Relaxed structures: I4/mmm Mn2Au(001) on P4/nmm BaHBr(001)

2 cells of Mn2Au(001) on 1 of BaHBr(001), with [110] along [100]; the film is strained by −3.4% and −3.4% in the plane and +3.7% along its normal. The learned potential PET-MAD placed the film on the substrate, for up to three pairs of terminations. DFT then relaxed up to 6 Å on each side of the interface, with the rest of the substrate held and the rest of the film rigid, and the same atoms of each slab alone.

The interface (6 Au, 6 Ba, 6 Br, 6 H and 12 Mn atoms), relaxed in r2SCAN+rVV10:
36
Lattice="4.5178 0 0 0 4.5178 0 0 0 48" pbc="T T F"
Br 2.258 0.002 7.215
Ba 0 2.261 8.388
H 0 0 9.8
H 2.254 2.257 9.8
Ba 2.254 0.003 11.218
Br 0 2.259 12.303
Br 2.259 0 14.594
Ba 0 2.259 15.69
H 0 0 17.118
H 2.259 2.259 17.118
Ba 2.259 0 18.545
Br 0 2.259 19.642
Br 2.259 0 21.932
Ba 4.517 2.257 23.021
H 2.257 2.258 24.434
H 4.516 4.516 24.434
Ba 2.257 4.516 25.842
Br 4.516 2.255 26.865
Mn 1.106 1.127 29.412
Mn 3.355 3.396 29.416
Mn 3.346 1.119 30.75
Mn 1.114 3.404 30.751
Au 1.097 1.135 32.266
Au 3.363 3.387 32.267
Mn 3.359 1.132 33.751
Mn 1.1 3.39 33.751
Mn 1.1 1.131 35.102
Mn 3.359 3.39 35.102
Au 3.359 1.131 36.581
Au 1.1 3.39 36.581
Mn 1.1 1.131 38.06
Mn 3.359 3.39 38.06
Mn 3.359 1.131 39.486
Mn 1.1 3.39 39.486
Au 1.1 1.131 40.965
Au 3.359 3.39 40.965

The strained slab of I4/mmm Mn2Au(001) alone (6 Au and 12 Mn atoms), relaxed in r2SCAN+rVV10:
18
Lattice="4.5178 0 0 0 4.5178 0 0 0 25.6" pbc="T T F"
Mn 1.083 1.122 6.996
Mn 3.342 3.381 6.996
Mn 3.342 1.122 8.369
Mn 1.083 3.381 8.369
Au 1.083 1.122 9.897
Au 3.342 3.381 9.897
Mn 3.342 1.122 11.389
Mn 1.083 3.381 11.389
Mn 1.083 1.122 12.773
Mn 3.342 3.381 12.773
Au 3.342 1.122 14.252
Au 1.083 3.381 14.252
Mn 1.083 1.122 15.731
Mn 3.342 3.381 15.731
Mn 3.342 1.122 17.157
Mn 1.083 3.381 17.157
Au 1.083 1.122 18.636
Au 3.342 3.381 18.636

The interface (6 Au, 6 Ba, 6 Br, 6 H and 12 Mn atoms), relaxed in r2SCAN+rVV10:
36
Lattice="4.5178 0 0 0 4.5178 0 0 0 48" pbc="T T F"
Br 2.258 0.002 7.06
Ba 0 2.261 8.234
H 0 0 9.645
H 2.254 2.257 9.645
Ba 2.254 0.003 11.063
Br 0 2.259 12.149
Br 2.259 0 14.439
Ba 0 2.259 15.535
H 0 0 16.963
H 2.259 2.259 16.963
Ba 2.259 0 18.391
Br 0 2.259 19.487
Br 2.259 0 21.777
Ba 4.511 2.263 22.854
H 4.5 0.008 24.262
H 2.253 2.26 24.263
Ba 2.233 4.516 25.682
Br 4.492 2.258 26.607
Au 2.706 0.374 29.311
Au 0.54 2.706 29.308
Mn 0.48 0.424 30.758
Mn 2.769 2.659 30.757
Mn 2.753 0.411 32.167
Mn 0.498 2.673 32.165
Au 0.493 0.413 33.641
Au 2.756 2.669 33.641
Mn 2.754 0.412 35.111
Mn 0.495 2.671 35.111
Mn 0.495 0.412 36.537
Mn 2.754 2.671 36.537
Au 2.754 0.412 38.016
Au 0.495 2.671 38.016
Mn 0.495 0.412 39.495
Mn 2.754 2.671 39.495
Mn 2.754 0.412 40.92
Mn 0.495 2.671 40.92

The strained slab of I4/mmm Mn2Au(001) alone (6 Au and 12 Mn atoms), relaxed in r2SCAN+rVV10:
18
Lattice="4.5178 0 0 0 4.5178 0 0 0 25.6" pbc="T T F"
Au 2.748 0.408 7.011
Au 0.489 2.667 7.011
Mn 0.489 0.408 8.446
Mn 2.748 2.667 8.446
Mn 2.748 0.408 9.864
Mn 0.489 2.667 9.864
Au 0.489 0.408 11.34
Au 2.748 2.667 11.34
Mn 2.748 0.408 12.827
Mn 0.489 2.667 12.827
Mn 0.489 0.408 14.252
Mn 2.748 2.667 14.252
Au 2.748 0.408 15.731
Au 0.489 2.667 15.731
Mn 0.489 0.408 17.21
Mn 2.748 2.667 17.21
Mn 2.748 0.408 18.636
Mn 0.489 2.667 18.636
